Relaxed surfaces of TcGe2O6 (P-31m)

Miller indices refer to the conventional cell with roughly a = 4.8 Å, c = 4.3 Å. A slab's termination, or an adsorbate's site, needn't be the most stable one. Unless it was free, the lattice is the bulk crystal's, which may come from another functional.

A (0001) slab (12 Ge, 36 O and 6 Tc atoms), relaxed in r2SCAN:
54
Lattice="4.8498 0 0 0 8.4 0 0 0 27.4441" pbc="T T F"
Ge 2.434 1.219 7.304
Ge 0.009 2.98 7.304
O 0.766 1.388 8.204
O 3.191 2.811 8.204
O 3.205 5.451 8.338
O 0.781 7.148 8.339
O 3.268 0.043 8.421
O 0.843 4.157 8.422
Tc 2.448 4.32 9.279
Tc 0.023 8.279 9.279
O 1.654 0.004 10.547
O 4.033 1.445 10.548
O 1.608 2.755 10.548
O 4.079 4.196 10.547
O 1.578 5.656 10.524
O 4.003 6.943 10.524
Ge 2.438 1.421 11.537
Ge 0.013 2.778 11.537
Ge 4.838 5.584 11.571
Ge 2.413 7.016 11.571
O 3.168 0.004 12.571
O 0.853 1.45 12.59
O 3.278 2.749 12.59
O 0.743 4.195 12.571
O 3.258 5.667 12.572
O 0.834 6.932 12.572
Tc 0 0.015 13.722
Tc 2.425 4.184 13.722
O 1.682 0.004 14.874
O 3.997 1.45 14.854
O 1.572 2.749 14.854
O 4.106 4.195 14.874
O 1.591 5.667 14.872
O 4.016 6.932 14.872
Ge 2.412 1.421 15.908
Ge 4.837 2.778 15.908
Ge 0.012 5.584 15.873
Ge 2.437 7.016 15.873
O 3.196 0.004 16.897
O 0.817 1.445 16.896
O 3.242 2.755 16.896
O 0.771 4.196 16.897
O 3.272 5.656 16.92
O 0.847 6.943 16.92
Tc 2.401 4.32 18.165
Tc 4.826 8.279 18.165
O 1.582 0.043 19.023
O 4.006 4.157 19.023
O 1.644 5.451 19.106
O 4.069 7.148 19.105
O 4.083 1.388 19.24
O 1.658 2.811 19.24
Ge 2.416 1.219 20.14
Ge 4.841 2.98 20.14

A (0001) slab (12 Ge, 36 O and 6 Tc atoms, net moment 0.4 μB), relaxed in r2SCAN with the first 18 atoms held:
54
Lattice="4.8498 0 0 0 8.4 0 0 0 26.2975" pbc="T T F"
O 1.684 0 11.555
O 4.008 1.459 11.555
O 1.583 2.742 11.555
O 4.109 4.2 11.555
O 1.583 5.659 11.555
O 4.008 6.942 11.555
Ge 2.425 1.4 12.575
Ge 0 2.8 12.575
Ge 0 5.6 12.575
Ge 2.425 7 12.575
O 3.166 0 13.596
O 0.842 1.459 13.596
O 3.267 2.742 13.596
O 0.741 4.2 13.596
O 3.267 5.659 13.596
O 0.842 6.942 13.596
Tc 0 0 14.743
Tc 2.425 4.2 14.743
O 0.252 0 6.742
O 2.678 4.2 6.74
O 2.633 1.39 6.95
O 0.209 2.809 6.951
O 0.209 5.591 6.951
O 2.633 7.01 6.95
Ge 0.993 1.373 7.496
Ge 3.418 2.827 7.494
Ge 3.418 5.573 7.494
Ge 0.993 7.027 7.496
O 0.766 1.321 9.245
O 3.191 2.879 9.244
O 3.191 5.521 9.244
O 0.766 7.079 9.245
O 3.293 0 9.498
O 0.869 4.2 9.498
Tc 4.752 0 10.27
Tc 2.329 4.2 10.27
O 1.639 0 15.984
O 4.021 1.428 15.967
O 1.605 2.768 15.952
O 4.076 4.2 15.97
O 1.605 5.632 15.952
O 4.021 6.972 15.967
Ge 2.422 1.399 16.948
Ge 0.006 2.797 16.924
Ge 0.006 5.603 16.924
Ge 2.422 7.002 16.948
O 2.989 0 18.082
O 0.937 1.678 18.068
O 3.354 2.581 18.066
O 0.57 4.2 18.067
O 3.354 5.819 18.066
O 0.937 6.722 18.068
Tc 2.422 4.2 18.731
Tc 0.031 0 18.797

A (0001) slab (12 Ge, 36 O and 6 Tc atoms, net moment 2.4 μB), relaxed in r2SCAN with the first 18 atoms held:
54
Lattice="4.8498 0 0 0 8.4 0 0 0 26.2975" pbc="T T F"
O 1.684 0 11.555
O 4.008 1.459 11.555
O 1.583 2.742 11.555
O 4.109 4.2 11.555
O 1.583 5.659 11.555
O 4.008 6.942 11.555
Ge 2.425 1.4 12.575
Ge 0 2.8 12.575
Ge 0 5.6 12.575
Ge 2.425 7 12.575
O 3.166 0 13.596
O 0.842 1.459 13.596
O 3.267 2.742 13.596
O 0.741 4.2 13.596
O 3.267 5.659 13.596
O 0.842 6.942 13.596
Tc 0 0 14.743
Tc 2.425 4.2 14.743
O 0.253 0 6.74
O 2.677 4.2 6.741
O 2.633 1.391 6.949
O 2.633 7.009 6.949
O 0.208 2.809 6.95
O 0.208 5.591 6.95
Ge 0.993 1.373 7.494
Ge 3.418 2.827 7.495
Ge 3.418 5.573 7.495
Ge 0.993 7.027 7.494
O 0.764 1.321 9.244
O 3.189 2.879 9.244
O 3.189 5.521 9.244
O 0.764 7.079 9.244
O 3.293 0 9.498
O 0.87 4.2 9.497
Tc 4.752 0 10.27
Tc 2.328 4.2 10.27
O 1.641 0 15.951
O 4.017 1.432 15.966
O 1.607 2.772 15.957
O 4.076 4.2 15.99
O 1.607 5.628 15.957
O 4.017 6.969 15.966
Ge 2.415 1.388 16.945
Ge 0.01 2.786 16.929
Ge 0.01 5.614 16.929
Ge 2.415 7.012 16.945
O 2.961 0 18.045
O 0.936 1.644 18.047
O 0.936 6.756 18.047
O 3.356 2.577 18.082
O 0.588 4.2 18.079
O 3.356 5.823 18.082
Tc 2.435 4.2 18.709
Tc 0.001 0 18.966

A (10-12) slab (24 Ge, 72 O and 12 Tc atoms, net moment 1.1 μB), relaxed in r2SCAN with the first 38 atoms held:
108
Lattice="9.4525 0 0 0 9.6995 0 0 0 25.9962" pbc="T T F"
Ge 7.715 2.425 11.072
Ge 7.715 7.275 11.072
O 6.003 1.684 11.337
O 6.003 6.534 11.337
O 1.219 0.741 11.449
O 1.219 5.591 11.449
Ge 8.959 0 11.714
Ge 8.959 4.85 11.714
O 7.299 4.008 12.006
O 7.299 8.857 12.006
O 2.515 3.267 12.118
O 2.515 8.117 12.118
Tc 5.477 0 12.356
Tc 5.477 4.85 12.356
O 8.439 1.583 12.594
O 8.439 6.433 12.594
O 3.655 0.842 12.706
O 3.655 5.692 12.706
Ge 1.995 0 12.998
Ge 1.995 4.85 12.998
O 0.283 4.109 13.263
O 0.283 8.959 13.263
O 4.951 3.166 13.375
O 4.951 8.015 13.375
Ge 3.239 2.425 13.64
Ge 3.239 7.275 13.64
O 1.579 1.583 13.932
O 1.579 6.433 13.932
O 6.247 0.842 14.044
O 6.247 5.692 14.044
Tc 9.209 2.425 14.282
Tc 9.209 7.275 14.282
O 2.719 4.008 14.52
O 2.719 8.857 14.52
O 7.387 3.267 14.632
O 7.387 8.117 14.632
Ge 5.727 2.425 14.924
Ge 5.727 7.275 14.924
O 7.372 5.02 6.873
Ge 0.095 2.397 7.093
O 2.92 0.36 7.415
O 7.891 1.665 7.518
O 2.961 5.28 7.48
O 9.249 9.084 7.85
O 9.416 4.107 7.903
Ge 1.388 0.019 8.193
Ge 1.412 5.052 8.248
O 4.724 3.39 8.286
O 4.673 8.179 8.281
Tc 7.561 0.137 8.514
Tc 7.286 4.862 8.517
O 0.96 1.692 8.744
O 5.663 0.894 8.774
O 0.912 6.594 8.835
O 5.647 5.766 8.851
Ge 4.004 9.695 8.884
Ge 3.972 4.844 8.979
O 7.007 3.187 9.529
O 2.27 4.061 9.513
O 7.018 8.019 9.503
O 2.262 8.913 9.512
Ge 5.198 2.458 9.737
Ge 5.222 7.379 9.779
O 3.547 1.565 9.928
O 3.56 6.423 9.985
O 8.253 0.85 10.179
O 8.214 5.663 10.169
Tc 1.77 2.418 10.443
Tc 1.758 7.258 10.44
O 4.746 4.04 10.715
O 4.744 8.92 10.719
O 9.381 3.267 10.781
O 9.372 8.138 10.787
O 4.035 1.716 15.203
O 4.021 6.479 15.21
O 8.716 0.739 15.389
O 8.694 5.628 15.415
Ge 6.999 0.005 15.517
Ge 6.986 4.844 15.517
O 0.465 3.335 15.911
O 5.345 3.984 15.925
O 0.525 8.115 15.927
O 5.373 8.84 15.923
Tc 3.555 0.026 16.258
Tc 3.555 4.881 16.327
O 6.494 1.586 16.467
O 6.424 6.422 16.467
O 1.698 0.871 16.711
O 1.665 5.765 16.857
Ge 9.433 4.916 17.023
Ge 0.05 9.635 16.951
O 7.671 4.149 17.146
O 3.168 8.098 17.223
O 7.718 8.989 17.177
Ge 1.234 2.531 17.307
O 2.952 3.175 17.271
Ge 1.562 7.488 17.309
O 4.168 5.476 17.8
O 4.201 0.841 17.901
O 9.125 1.481 17.91
Tc 7.418 2.424 17.982
O 8.862 6.352 18.02
Tc 7.252 7.287 18
O 0.712 8.641 18.343
O 0.573 3.829 18.359
Ge 3.948 2.329 18.766
O 6.542 2.399 19.397
O 6.462 7.34 19.448

A (10-12) slab (24 Ge, 72 O and 12 Tc atoms, net moment 3.3 μB), relaxed in r2SCAN with the first 38 atoms held:
108
Lattice="9.4525 0 0 0 9.6995 0 0 0 25.9962" pbc="T T F"
Ge 7.715 2.425 11.072
Ge 7.715 7.275 11.072
O 6.003 1.684 11.337
O 6.003 6.534 11.337
O 1.219 0.741 11.449
O 1.219 5.591 11.449
Ge 8.959 0 11.714
Ge 8.959 4.85 11.714
O 7.299 4.008 12.006
O 7.299 8.857 12.006
O 2.515 3.267 12.118
O 2.515 8.117 12.118
Tc 5.477 0 12.356
Tc 5.477 4.85 12.356
O 8.439 1.583 12.594
O 8.439 6.433 12.594
O 3.655 0.842 12.706
O 3.655 5.692 12.706
Ge 1.995 0 12.998
Ge 1.995 4.85 12.998
O 0.283 4.109 13.263
O 0.283 8.959 13.263
O 4.951 3.166 13.375
O 4.951 8.015 13.375
Ge 3.239 2.425 13.64
Ge 3.239 7.275 13.64
O 1.579 1.583 13.932
O 1.579 6.433 13.932
O 6.247 0.842 14.044
O 6.247 5.692 14.044
Tc 9.209 2.425 14.282
Tc 9.209 7.275 14.282
O 2.719 4.008 14.52
O 2.719 8.857 14.52
O 7.387 3.267 14.632
O 7.387 8.117 14.632
Ge 5.727 2.425 14.924
Ge 5.727 7.275 14.924
O 7.369 5.028 6.874
Ge 0.094 2.4 7.076
O 2.921 0.357 7.42
O 7.898 1.667 7.507
O 2.958 5.286 7.484
O 9.254 9.081 7.85
O 9.409 4.111 7.906
Ge 1.386 0.022 8.196
Ge 1.409 5.045 8.249
O 4.72 3.389 8.286
O 4.673 8.178 8.281
Tc 7.562 0.141 8.513
Tc 7.286 4.863 8.517
O 0.961 1.694 8.745
O 5.661 0.898 8.77
O 0.921 6.592 8.847
O 5.643 5.764 8.853
Ge 4.009 9.696 8.884
Ge 3.972 4.843 8.981
O 7.006 3.188 9.529
O 2.27 4.062 9.515
O 7.021 8.013 9.503
O 2.262 8.908 9.515
Ge 5.197 2.457 9.736
Ge 5.228 7.382 9.778
O 3.546 1.564 9.929
O 3.556 6.427 9.987
O 8.254 0.85 10.18
O 8.217 5.663 10.169
Tc 1.768 2.416 10.441
Tc 1.761 7.258 10.441
O 4.743 4.04 10.714
O 4.744 8.921 10.718
O 9.381 3.268 10.782
O 9.376 8.135 10.79
O 4.034 1.711 15.2
O 4.027 6.496 15.194
O 8.712 0.746 15.389
O 8.685 5.626 15.411
Ge 6.997 0.007 15.518
Ge 6.981 4.845 15.509
O 0.471 3.328 15.913
O 5.332 3.993 15.903
O 0.514 8.127 15.913
O 5.375 8.837 15.923
Tc 3.554 0.012 16.258
Tc 3.545 4.878 16.324
O 6.49 1.588 16.468
O 6.411 6.416 16.478
O 1.697 0.86 16.708
O 1.637 5.765 16.805
Ge 9.425 4.907 17.016
Ge 0.049 9.644 16.951
O 7.66 4.144 17.141
O 3.159 8.074 17.217
O 7.717 8.995 17.177
Ge 1.251 2.531 17.315
O 2.978 3.106 17.294
Ge 1.545 7.484 17.281
O 4.052 5.443 17.785
O 4.22 0.775 17.911
O 9.133 1.484 17.916
Tc 7.421 2.42 17.986
O 8.859 6.349 18.011
Tc 7.255 7.292 17.996
O 0.705 8.631 18.333
O 0.58 3.838 18.354
Ge 3.934 2.26 18.774
O 6.543 2.399 19.399
O 6.46 7.333 19.443

A (20-21) slab (24 Ge, 72 O and 12 Tc atoms), relaxed in r2SCAN:
108
Lattice="9.6995 0 0 -2.4249 9.6332 0 0 0 25.5149" pbc="T T F"
O 0.003 0.78 6.713
O 4.853 0.779 6.713
Ge 2.66 2.641 7.593
Ge 7.51 2.641 7.593
O -0.898 8.56 7.645
O 3.952 8.561 7.645
O -1.532 6.086 8
O 3.318 6.086 8
Tc 2.409 9.533 8.109
Tc 7.259 9.533 8.109
O -0.686 3.438 8.182
O 4.164 3.438 8.182
Ge -0.166 7.113 8.464
Ge 4.683 7.113 8.464
O 1.507 7.895 8.521
O 6.356 7.895 8.521
O 3.163 0.933 8.566
O 8.013 0.933 8.566
O 0.829 5.564 8.974
O 5.678 5.564 8.974
O 1.675 2.822 9.324
O 6.525 2.822 9.324
Ge 2.409 6.271 9.539
Ge 7.259 6.271 9.539
O 0.793 0.399 9.777
O 5.643 0.399 9.777
Tc 0.011 3.847 9.865
Tc 4.861 3.847 9.865
O -0.894 7.408 10.098
O 3.956 7.408 10.098
Ge 2.429 1.372 10.198
Ge 7.279 1.372 10.198
O 3.151 4.864 10.443
O 8.001 4.864 10.443
O 4.004 2.221 10.742
O 8.854 2.221 10.742
O 0.836 9.454 10.977
O 5.686 9.454 10.977
O 1.65 6.749 11.221
O 6.5 6.749 11.221
Ge -0.03 0.737 11.512
Ge 4.819 0.737 11.512
O 1.566 1.653 11.84
O 6.416 1.653 11.84
O 0.854 4.277 11.759
O 5.704 4.277 11.759
Tc 0.003 7.786 11.829
Tc 4.853 7.786 11.829
Ge 2.408 5.234 12.136
Ge 7.258 5.234 12.136
O -1.69 8.837 12.301
O 3.16 8.837 12.301
O -0.856 6.14 12.612
O 3.994 6.14 12.612
O 3.281 3.732 12.903
O 8.131 3.732 12.903
O 4.115 1.035 13.214
O 8.965 1.035 13.214
Ge 0.017 4.638 13.379
Ge 4.867 4.638 13.379
Tc 2.422 2.086 13.686
Tc 7.272 2.086 13.686
O 0.859 8.218 13.675
O 5.709 8.218 13.675
O 1.571 5.595 13.756
O 6.421 5.595 13.756
Ge 2.455 9.134 14.002
Ge 7.305 9.134 14.003
O 0.775 3.122 14.294
O 5.625 3.122 14.294
O 1.589 0.418 14.538
O 6.438 0.418 14.537
O -1.579 7.651 14.773
O 3.271 7.651 14.772
O -0.726 5.008 15.072
O 4.124 5.008 15.072
Ge -0.005 8.499 15.317
Ge 4.845 8.499 15.317
O 3.319 2.464 15.417
O 8.169 2.464 15.417
Tc 2.414 6.025 15.65
Tc 7.263 6.025 15.65
O 1.631 9.473 15.738
O 6.481 9.473 15.738
Ge 0.016 3.601 15.975
Ge 4.866 3.601 15.976
O 0.75 7.049 16.191
O 5.6 7.049 16.191
O 1.596 4.307 16.541
O 6.446 4.308 16.541
O -0.738 8.939 16.949
O 4.112 8.939 16.949
O 0.918 1.977 16.994
O 5.768 1.977 16.994
Ge 2.591 2.759 17.051
Ge 7.441 2.759 17.051
O 3.111 6.434 17.333
O 7.96 6.434 17.333
Tc 0.016 0.339 17.406
Tc 4.866 0.339 17.406
O -0.893 3.786 17.515
O 3.957 3.786 17.515
O 3.323 1.311 17.87
O 8.172 1.311 17.87
Ge -0.235 7.231 17.922
Ge 4.615 7.231 17.922
O 2.422 9.093 18.802
O 7.272 9.092 18.801

A (21-30) slab (28 Ge, 84 O and 14 Tc atoms), relaxed in r2SCAN:
126
Lattice="8.6694 0 0 4.3347 12.8313 0 0 0 26.1698" pbc="T T F"
O 4.432 3.01 6.889
O 8.765 3.012 6.888
Ge 2.315 0.842 7.668
Ge 6.649 0.844 7.668
O 5.383 5.401 7.884
O 9.718 5.402 7.884
O 5.901 8.031 8.183
O 10.236 8.032 8.183
Tc 4.421 3.855 8.326
Tc 8.756 3.857 8.325
O 7.645 12.197 8.397
O 11.98 12.199 8.396
O 3.105 2.17 8.817
O 7.44 2.171 8.818
O 5.439 10.664 8.896
O 9.774 10.665 8.897
Ge 6.378 6.477 8.956
Ge 10.713 6.478 8.956
O 1.182 0.653 9.271
O 5.517 0.653 9.272
O 3.129 5.01 9.401
O 7.464 5.011 9.402
Ge 6.368 9.194 9.44
Ge 10.703 9.195 9.44
Tc 4.374 11.892 9.791
Tc 8.71 11.892 9.792
O 3.251 7.646 9.879
O 7.585 7.646 9.879
O 5.447 3.397 9.994
O 9.782 3.397 9.993
Ge 2.18 1.825 10.362
Ge 6.515 1.825 10.362
O 7.51 10.27 10.392
O 11.844 10.271 10.392
O 5.454 6.084 10.48
O 9.789 6.084 10.479
O 3.223 0.359 10.96
O 7.558 0.359 10.96
Ge 2.165 4.581 11.016
Ge 6.5 4.581 11.016
O 5.456 8.896 10.99
O 9.791 8.896 10.99
O 3.184 3.077 11.419
O 7.519 3.077 11.42
O 5.505 11.595 11.529
O 9.84 11.595 11.53
Tc 4.292 7.328 11.553
Tc 8.626 7.328 11.553
O 1.161 1.493 11.939
O 5.496 1.493 11.939
Ge 6.517 10.096 12.022
Ge 10.852 10.096 12.022
O 3.166 5.736 12.093
O 7.501 5.736 12.094
Ge 2.192 0.01 12.486
Ge 6.527 0.01 12.486
O 5.471 4.344 12.566
O 9.806 4.344 12.566
O 3.172 8.611 12.614
O 7.507 8.611 12.614
O 7.548 11.323 12.959
O 11.883 11.323 12.959
Tc 4.335 2.75 13.085
Tc 8.669 2.75 13.085
O 5.456 7.007 13.211
O 9.79 7.007 13.21
O 3.198 1.155 13.604
O 7.533 1.155 13.604
O 5.497 9.719 13.556
O 9.832 9.719 13.556
Ge 2.142 5.489 13.684
Ge 6.477 5.489 13.684
Ge 6.487 8.235 14.148
Ge 10.821 8.235 14.148
O 5.503 12.594 14.076
O 9.838 12.594 14.076
O 3.174 4.006 14.231
O 7.509 4.006 14.231
O 3.164 6.736 14.64
O 7.499 6.736 14.641
Tc 4.378 11.003 14.617
Tc 8.712 11.003 14.616
O 1.15 2.422 14.75
O 5.485 2.422 14.75
Ge 2.169 0.918 15.153
Ge 6.504 0.918 15.154
O 5.446 5.14 15.21
O 9.781 5.14 15.21
O 3.213 9.434 15.18
O 7.548 9.434 15.18
O 7.55 12.246 15.69
O 11.884 12.246 15.691
Ge 2.154 3.674 15.808
Ge 6.489 3.674 15.808
O 5.495 8.06 15.778
O 9.829 8.06 15.778
O 3.223 2.102 16.176
O 7.557 2.102 16.177
O 5.419 10.684 16.291
O 9.753 10.684 16.291
Tc 4.295 6.439 16.378
Tc 8.63 6.439 16.379
Ge 6.636 9.136 16.73
Ge 10.971 9.136 16.73
O 1.206 0.488 16.768
O 5.541 0.489 16.769
O 3.153 4.846 16.898
O 7.488 4.847 16.898
Ge 6.626 11.853 17.213
Ge 10.961 11.852 17.214
O 3.23 7.666 17.273
O 7.565 7.666 17.273
O 1.23 3.328 17.352
O 5.565 3.329 17.352
Tc 4.248 1.644 17.844
Tc 8.583 1.642 17.845
O 5.359 6.134 17.773
O 9.694 6.132 17.774
O 7.104 10.299 17.987
O 11.438 10.299 17.987
O 3.286 0.098 18.285
O 7.621 0.097 18.286
Ge 2.021 4.655 18.501
Ge 6.355 4.657 18.502
O 4.238 2.489 19.281
O 8.574 2.487 19.282

A (10-11) slab (8 Ge, 24 O and 4 Tc atoms), relaxed in r2SCAN with the first 15 atoms held:
36
Lattice="4.8498 0 0 -2.4249 6.0357 0 0 0 26.1322" pbc="T T F"
O 1.583 2.029 10.785
Tc 2.425 0.19 11.034
O 0.842 4.388 11.284
Ge 0 2.721 11.537
O 4.109 1.014 11.832
O 3.267 3.495 12.205
O -0.842 6.035 12.88
O 0.741 2.48 13.253
Ge 0 0.773 13.548
O 1.583 5.142 13.801
Tc 2.425 3.304 14.051
O 3.267 1.465 14.3
Ge 0 5.834 14.553
O -0.741 4.127 14.848
O 0.842 0.572 15.222
O -0.225 2.804 6.33
Ge 2.313 0.705 7.409
O -0.99 5.067 7.683
Tc -0.095 3.259 7.911
O 0.716 1.287 8.169
Ge 2.42 5.721 8.693
O 1.692 3.974 8.768
O 3.211 0.393 9.145
O -0.846 2.955 9.853
O -1.696 5.415 10.297
Ge 2.427 3.667 10.542
O 1.533 3.105 15.789
O 0.785 5.609 16.253
Ge 0.004 3.956 16.649
O -0.884 2.243 16.966
Tc 0.005 0.373 17.252
Ge 2.303 2.823 17.394
O -1.579 4.582 17.36
O 1.598 1.143 17.736
O 0.962 3.664 18.182
O 4.08 0.233 18.697

A (2-1-12) slab (28 Ge, 84 O and 14 Tc atoms), relaxed in r2SCAN:
126
Lattice="8.4 0 0 0 13.0092 0 0 0 24.8582" pbc="T T F"
O 7.751 7.485 6.029
O 7.623 1.243 6.374
O 1.286 8.797 7.11
O 1.195 11.978 7.228
O 4.263 2.291 7.394
O 4.174 8.885 7.422
O 1.531 1.597 7.467
Ge 1.468 3.505 7.478
Ge 7.005 4.025 7.492
Tc 0.057 7.266 7.512
Tc 0.081 0.511 7.586
O 1.371 6.094 7.606
Ge 6.836 10.346 7.59
O 6.921 12.22 7.842
O 7.003 5.896 7.866
Ge 1.305 10.314 7.9
O 4.186 6 7.957
O 4.182 12.467 8.03
O 0.039 3.831 8.788
O 2.719 3.914 8.81
O 5.7 3.961 8.856
O 2.712 10.49 8.926
Tc 4.247 2.559 9.014
O 8.29 10.333 8.957
O 5.633 10.417 8.965
Ge 2.858 5.78 9.12
Ge 5.558 5.823 9.116
Tc 4.188 9.015 9.058
Ge 5.599 12.313 9.149
Ge 2.983 12.319 9.315
O 5.723 1.166 9.431
O 8.365 1.181 9.427
O 2.705 7.671 9.445
O 5.68 7.7 9.43
O 2.807 1.164 9.532
O 8.35 7.767 9.451
O 1.438 12.283 10.335
O 1.432 5.755 10.352
O 4.191 5.668 10.451
O 6.93 5.757 10.461
O 6.942 12.253 10.505
O 4.278 12.147 10.55
Tc 8.384 4.349 10.722
Ge 1.429 1.131 10.759
Ge 6.979 1.099 10.783
Ge 1.405 7.602 10.755
Ge 6.97 7.605 10.775
Tc 8.362 10.862 10.872
O 1.455 2.969 11.05
O 6.953 2.95 11.074
O 4.209 3.011 11.136
O 1.433 9.468 11.093
O 4.179 9.507 11.15
O 6.941 9.48 11.128
O 0.021 0.945 11.97
O 8.394 7.45 11.977
O 2.722 1.039 12.132
O 5.678 1.045 12.134
O 2.706 7.536 12.106
O 5.658 7.556 12.109
Ge 2.823 2.916 12.386
Ge 5.578 2.904 12.404
Tc 4.182 6.156 12.394
Ge 2.804 9.395 12.419
Ge 5.561 9.422 12.425
Tc 4.216 12.677 12.472
O 2.714 4.782 12.686
O 5.657 4.763 12.684
O 2.724 11.274 12.698
O 8.389 4.863 12.777
O 5.665 11.287 12.762
O 0.001 11.381 12.839
O 4.182 2.82 13.679
O 6.974 2.843 13.705
O 1.458 2.86 13.688
O 4.194 9.315 13.691
O 1.419 9.353 13.719
O 6.927 9.367 13.727
Tc 0.053 1.444 13.965
Ge 1.387 4.732 14.006
Ge 6.977 4.713 13.994
Tc 8.342 7.946 13.963
Ge 1.432 11.216 14.039
Ge 6.995 11.232 14.075
O 4.14 6.615 14.336
O 1.487 0.043 14.391
O 4.251 0.12 14.393
O 6.983 0.071 14.413
O 1.409 6.582 14.371
O 6.908 6.552 14.358
O 5.662 4.624 15.336
O 8.382 4.59 15.317
O 2.606 4.644 15.414
O 0.018 11.084 15.356
O 2.742 11.13 15.37
O 5.783 11.148 15.479
Ge 5.48 6.465 15.64
Ge 2.786 6.495 15.716
Ge 2.906 12.978 15.688
O 5.621 1.928 15.835
Tc 4.154 3.298 15.757
O 2.768 8.429 15.825
Tc 4.237 9.794 15.791
Ge 5.608 13.008 15.772
O 0.161 2.014 15.884
O 5.655 8.317 15.945
O 8.228 8.511 15.885
O 2.73 1.82 15.958
Ge 7.064 2.079 16.831
O 4.157 6.317 16.836
Ge 1.327 8.567 16.827
O 4.23 12.829 16.885
O 6.983 0.286 17.101
O 6.901 6.397 17.094
O 1.409 6.77 17.059
O 1.488 12.908 17.12
Tc 8.306 5.087 17.231
Ge 1.524 1.839 17.337
Ge 6.86 8.322 17.33
Tc 0.096 11.584 17.268
O 4.123 3.505 17.383
O 4.256 9.971 17.42
O 7.071 3.581 17.691
O 1.319 10.063 17.706
O 0.905 4.722 18.471
O 7.486 11.224 18.5

A (2-1-11) slab (12 Ge, 36 O and 6 Tc atoms), relaxed in r2SCAN:
54
Lattice="6.5046 0 0 -1.0807 6.4142 0 0 0 27.1375" pbc="T T F"
Ge 5.176 4.973 7.254
O -0.081 1.82 8.055
O 3.705 5.998 8.107
O 1.824 3.891 8.23
O 2.783 1.482 8.308
Tc 4.608 1.529 8.437
O 4.466 3.578 8.383
O -0.188 5.683 8.606
Ge 1.338 2.413 9.104
Ge 3.123 4.548 9.289
O 0.109 3.514 10.248
O 1.979 5.72 10.249
O 4.815 1.424 10.318
Tc -0.04 5.49 10.369
O 0.921 1.138 10.472
O 2.73 3.165 10.52
O 4.456 5.303 10.537
Ge -0.313 2.152 11.461
Ge 3.254 6.381 11.479
O 3.023 1.022 12.328
O 4.919 3.255 12.332
O 0.147 5.376 12.41
Tc 2.898 3.05 12.473
O 5.654 0.732 12.559
O 0.882 2.854 12.697
O 2.754 5.073 12.702
Ge -0.364 3.973 13.567
Ge 1.443 6.114 13.57
O 1.279 0.819 14.441
O 4.83 5.014 14.436
O 3.011 2.941 14.579
Tc 5.767 0.624 14.664
O 0.932 4.712 14.727
O 3.745 0.418 14.805
O 5.642 2.651 14.809
Ge 2.473 1.521 15.677
Ge 4.33 3.706 15.659
O 5.935 0.508 16.618
O 3.128 4.784 16.601
O 1.239 2.535 16.666
O 3.85 2.249 16.82
Tc 1.12 4.597 16.768
O 2.051 0.159 16.89
O 5.605 4.367 16.888
Ge 4.461 5.539 17.849
Ge 0.823 1.259 18.033
O 1.268 4.404 18.531
Tc 4.057 2.144 18.701
O 4.199 0.095 18.754
O 5.883 2.192 18.83
O -0.745 6.196 18.907
O 3.88 4.089 19.03
O 2.242 1.853 19.083
Ge 2.408 5.113 19.884
